Relaxed crystal structures

K2Mn3V2O8(OH)2 (C2/m), relaxed in r2SCAN+U:
{"group": "C2/m", "cell": {"a": 15.18, "b": 6.135, "c": 5.374, "beta": 105.14}, "sites": [["K", "4i", 0.2362, 0, 0.2937], ["Mn", "2a", 0, 0, 0], ["Mn", "4h", 0, 0.2654, 0.5], ["V", "4i", 0.379, 0, 0.9076], ["O", "4i", 0.0728, 0, 0.7169], ["O", "4i", 0.2642, 0, 0.8178], ["O", "4i", 0.4147, 0, 0.2436], ["O", "8j", 0.0845, 0.2677, 0.2212], ["H", "4i", 0.1391, 0, 0.753]]}

MnV4O5 (R-3m), relaxed in r2SCAN+U:
{"group": "R-3m", "cell": {"a": 3.039, "c": 38.486}, "sites": [["Mn", "3a", 0, 0, 0], ["V", "6c", 0, 0, 0.2665], ["V", "6c", 0, 0, 0.1996], ["O", "6c", 0, 0, 0.3674], ["O", "6c", 0, 0, 0.1004], ["O", "3b", 0, 0, 0.5]]}

MnV4O5 (C2/m), relaxed in r2SCAN+U:
{"group": "C2/m", "cell": {"a": 5.124, "b": 3.105, "c": 12.994, "beta": 98.07}, "sites": [["Mn", "2a", 0, 0, 0], ["V", "4i", 0.1899, 0, 0.5988], ["V", "4i", 0.2616, 0, 0.7994], ["O", "2d", 0, 0.5, 0.5], ["O", "4i", 0.1164, 0, 0.301], ["O", "4i", 0.3664, 0, 0.1023]]}
